Relaxed structures: Fddd RuGa2(010) on C2/m Lu2Si2O7(010)

3 cells of RuGa2(010) on 2 of Lu2Si2O7(010), with [100] along [001]; the film is strained by +2.1% and −1.6% in the plane and +0.0% along its normal. The learned potential PET-MAD placed the film on the substrate, for up to three pairs of terminations. DFT then relaxed up to 6 Å on each side of the interface, with the rest of the substrate held and the rest of the film rigid, and the same atoms of each slab alone.

The interface (66 Ga, 20 Lu, 70 O, 33 Ru and 20 Si atoms), relaxed in r2SCAN+rVV10:
209
Lattice="4.6994 0 0 1.882 13.1031 0 0 0 57.6" pbc="T T F"
O 0.819 1.763 6.991
Lu 3.992 3.27 6.986
O 2.48 4.79 6.99
O 4.11 8.315 6.991
Lu 2.583 9.822 6.986
O 5.77 11.341 6.99
Si 1.688 5.116 8.35
Si 4.979 11.668 8.35
Si 1.604 1.431 8.352
O 0.942 6.55 8.375
Si 4.895 7.983 8.352
O 4.232 13.101 8.375
O 2.877 2.465 8.517
O 5.115 4.083 8.512
O 1.468 9.016 8.517
O 3.707 10.635 8.512
O 0.686 1.53 9.719
O 2.604 5.016 9.719
O 3.977 8.082 9.719
O 5.895 11.568 9.719
Lu 3.998 3.276 10.2
Lu 2.589 9.828 10.2
Lu 4.698 0 11.107
Lu 3.289 6.551 11.107
O 3.292 1.712 11.524
O 4.697 4.839 11.525
O 1.883 8.264 11.524
O 3.289 11.391 11.525
O 1.165 0.741 12.859
Si 2.373 1.824 12.859
O 1.645 3.276 12.859
Si 0.917 4.728 12.859
O 2.125 5.811 12.859
O 4.456 7.293 12.859
Si 5.664 8.375 12.859
O 4.936 9.827 12.859
Si 4.208 11.28 12.859
O 5.416 12.362 12.859
O 3.3 1.722 14.198
O 4.69 4.83 14.198
O 1.892 8.273 14.198
O 3.281 11.382 14.198
Lu 0 0 14.543
Lu 3.291 6.552 14.543
Lu 3.995 3.276 15.543
Lu 2.586 9.827 15.543
O 0.695 1.554 15.888
O 2.596 4.997 15.888
O 3.985 8.106 15.888
O 5.887 11.549 15.888
O 2.35 0 17.227
Si 1.622 1.452 17.227
O 2.829 2.535 17.227
O 5.16 4.017 17.227
Si 1.669 5.099 17.227
O 0.941 6.552 17.227
Si 4.913 8.004 17.227
O 1.421 9.086 17.227
O 3.752 10.568 17.227
Si 4.959 11.651 17.227
O 0.695 1.554 18.566
O 2.596 4.997 18.566
O 3.985 8.106 18.566
O 5.887 11.549 18.566
Lu 3.995 3.276 18.911
Lu 2.586 9.827 18.911
Lu 0 0 19.911
Lu 3.291 6.552 19.911
O 3.3 1.722 20.255
O 4.69 4.83 20.255
O 1.892 8.273 20.255
O 3.281 11.382 20.255
O 1.165 0.741 21.595
Si 2.373 1.824 21.595
O 1.645 3.276 21.595
Si 0.917 4.728 21.595
O 2.125 5.811 21.595
O 4.456 7.293 21.595
Si 5.664 8.375 21.595
O 4.936 9.827 21.595
Si 4.208 11.28 21.595
O 5.416 12.362 21.595
O 3.301 1.722 22.932
O 4.689 4.831 22.932
O 1.891 8.277 22.931
O 3.281 11.378 22.93
Lu 3.291 6.557 23.282
Lu 1.882 13.099 23.282
Lu 3.995 3.277 24.269
Lu 2.585 9.828 24.272
O 0.713 1.589 24.586
O 2.579 4.966 24.588
O 3.949 8.116 24.646
O 5.92 11.542 24.644
O 2.372 0.016 25.883
Si 1.623 1.437 25.928
Si 1.669 5.12 25.928
O 5.618 6.54 25.883
O 2.832 2.526 25.988
O 5.159 4.03 25.988
Si 4.854 7.963 26.003
O 1.389 9.043 25.974
O 3.781 10.615 25.973
Si 5.016 11.695 26.002
O 0.62 1.544 27.217
O 2.673 5.017 27.219
O 3.901 8.081 27.307
O 5.968 11.575 27.306
Lu 2.586 9.83 27.506
Lu 3.995 3.279 27.614
Ga 0.786 0.959 29.065
Ga 2.532 5.624 29.062
Ga 4.938 9.854 29.393
Ru 3.8 7.7 29.647
Ru 6.103 11.989 29.661
Ru 1.659 3.29 29.837
Ga 3.06 1.143 30.149
Ga 4.956 5.437 30.142
Ga 2.596 9.842 30.501
Ga 1.439 7.611 30.898
Ga 3.76 12.074 30.903
Ga 4.009 3.291 30.954
Ru 0.577 1.065 31.703
Ru 2.742 5.519 31.698
Ru 4.95 9.841 31.813
Ga 1.659 3.292 32.379
Ga 3.818 7.656 32.384
Ga 6.08 12.03 32.385
Ga 2.915 1.106 33.002
Ga 5.103 5.478 32.999
Ga 2.6 9.843 33.135
Ru 4.01 3.293 33.709
Ru 1.488 7.653 33.737
Ru 3.712 12.033 33.737
Ga 0.562 1.107 34.371
Ga 2.756 5.474 34.371
Ga 4.95 9.842 34.371
Ga 1.657 3.292 35.127
Ga 3.85 7.659 35.127
Ga 6.044 12.027 35.127
Ru 2.913 1.109 35.767
Ru 5.107 5.476 35.767
Ru 2.601 9.844 35.767
Ga 4.011 3.291 36.45
Ga 1.505 7.659 36.45
Ga 3.699 12.027 36.45
Ga 0.566 1.106 37.127
Ga 2.76 5.474 37.127
Ga 4.954 9.842 37.127
Ru 1.659 3.292 37.811
Ru 3.853 7.66 37.811
Ru 6.047 12.027 37.811
Ga 2.912 1.107 38.451
Ga 5.106 5.474 38.451
Ga 2.6 9.842 38.451
Ga 4.006 3.292 39.207
Ga 1.501 7.659 39.207
Ga 3.695 12.027 39.207
Ru 0.564 1.109 39.847
Ru 2.757 5.476 39.847
Ru 4.951 9.844 39.847
Ga 1.661 3.291 40.53
Ga 3.855 7.659 40.53
Ga 6.049 12.027 40.53
Ga 2.916 1.106 41.207
Ga 5.109 5.474 41.207
Ga 2.604 9.842 41.207
Ru 4.009 3.292 41.89
Ru 1.503 7.66 41.89
Ru 3.697 12.027 41.89
Ga 0.562 1.107 42.531
Ga 2.756 5.474 42.531
Ga 4.95 9.842 42.531
Ga 1.657 3.292 43.287
Ga 3.85 7.659 43.287
Ga 6.044 12.027 43.287
Ru 2.913 1.109 43.927
Ru 5.107 5.476 43.927
Ru 2.601 9.844 43.927
Ga 4.011 3.291 44.609
Ga 1.505 7.659 44.609
Ga 3.699 12.027 44.609
Ga 0.566 1.106 45.287
Ga 2.76 5.474 45.287
Ga 4.954 9.842 45.287
Ru 1.663 3.291 45.924
Ru 3.857 7.659 45.924
Ru 6.051 12.026 45.924
Ga 2.913 1.104 46.59
Ga 5.106 5.472 46.59
Ga 2.601 9.84 46.59
Ga 4.01 3.289 47.364
Ga 1.504 7.657 47.364
Ga 3.698 12.024 47.364
Ru 0.567 1.105 47.909
Ru 2.76 5.473 47.909
Ru 4.954 9.841 47.909
Ga 1.664 3.289 48.796
Ga 3.858 7.657 48.796
Ga 6.052 12.025 48.796
Ga 2.92 1.104 49.371
Ga 5.114 5.472 49.371
Ga 2.608 9.84 49.371
Ru 4.016 3.287 49.877
Ru 1.511 7.655 49.877
Ru 3.704 12.023 49.877
Ga 0.567 1.101 50.604
Ga 2.761 5.469 50.604
Ga 4.955 9.837 50.604

The strained slab of Fddd RuGa2(010) alone (66 Ga and 33 Ru atoms), relaxed in r2SCAN+rVV10:
99
Lattice="4.6994 0 0 1.882 13.1031 0 0 0 34.56" pbc="T T F"
Ga 0.565 1.111 6.51
Ga 2.759 5.478 6.51
Ga 4.953 9.846 6.51
Ru 1.657 3.298 7.221
Ru 3.851 7.665 7.221
Ru 6.045 12.033 7.221
Ga 2.914 1.115 7.718
Ga 5.108 5.483 7.718
Ga 2.602 9.851 7.719
Ga 4.007 3.3 8.35
Ga 1.501 7.668 8.35
Ga 3.695 12.036 8.35
Ru 0.56 1.115 9.201
Ru 2.754 5.483 9.201
Ru 4.948 9.851 9.201
Ga 1.657 3.299 9.803
Ga 3.85 7.667 9.803
Ga 6.044 12.034 9.803
Ga 2.91 1.116 10.488
Ga 5.104 5.484 10.488
Ga 2.598 9.851 10.488
Ru 4.006 3.3 11.169
Ru 1.5 7.668 11.169
Ru 3.694 12.036 11.169
Ga 0.56 1.116 11.806
Ga 2.753 5.483 11.806
Ga 4.947 9.851 11.806
Ga 1.654 3.301 12.562
Ga 3.848 7.668 12.562
Ga 6.041 12.036 12.562
Ru 2.91 1.117 13.202
Ru 5.104 5.485 13.202
Ru 2.598 9.853 13.202
Ga 4.008 3.3 13.885
Ga 1.502 7.668 13.885
Ga 3.696 12.035 13.885
Ga 0.563 1.115 14.562
Ga 2.757 5.483 14.562
Ga 4.951 9.851 14.562
Ru 1.656 3.301 15.246
Ru 3.85 7.669 15.246
Ru 6.044 12.036 15.246
Ga 2.909 1.116 15.886
Ga 5.103 5.483 15.886
Ga 2.597 9.851 15.886
Ga 4.003 3.301 16.642
Ga 1.498 7.668 16.642
Ga 3.692 12.036 16.642
Ru 0.561 1.117 17.282
Ru 2.754 5.485 17.282
Ru 4.948 9.853 17.282
Ga 1.658 3.3 17.964
Ga 3.852 7.668 17.964
Ga 6.046 12.035 17.964
Ga 2.913 1.115 18.642
Ga 5.107 5.483 18.642
Ga 2.601 9.851 18.642
Ru 4.006 3.301 19.325
Ru 1.5 7.669 19.325
Ru 3.694 12.036 19.325
Ga 0.56 1.116 19.966
Ga 2.753 5.483 19.966
Ga 4.947 9.851 19.966
Ga 1.654 3.301 20.722
Ga 3.848 7.668 20.722
Ga 6.041 12.036 20.722
Ru 2.91 1.117 21.361
Ru 5.104 5.485 21.361
Ru 2.598 9.853 21.361
Ga 4.008 3.3 22.044
Ga 1.502 7.668 22.044
Ga 3.696 12.035 22.044
Ga 0.563 1.115 22.722
Ga 2.757 5.483 22.722
Ga 4.951 9.851 22.722
Ru 1.66 3.3 23.359
Ru 3.854 7.668 23.359
Ru 6.048 12.035 23.359
Ga 2.91 1.113 24.025
Ga 5.104 5.481 24.025
Ga 2.598 9.849 24.025
Ga 4.007 3.298 24.799
Ga 1.501 7.665 24.799
Ga 3.695 12.033 24.799
Ru 0.564 1.114 25.343
Ru 2.757 5.482 25.343
Ru 4.951 9.85 25.343
Ga 1.661 3.298 26.231
Ga 3.855 7.666 26.231
Ga 6.049 12.034 26.231
Ga 2.917 1.113 26.806
Ga 5.111 5.481 26.806
Ga 2.606 9.849 26.806
Ru 4.013 3.296 27.312
Ru 1.508 7.664 27.312
Ru 3.701 12.032 27.312
Ga 0.564 1.11 28.039
Ga 2.758 5.478 28.039
Ga 4.952 9.846 28.039
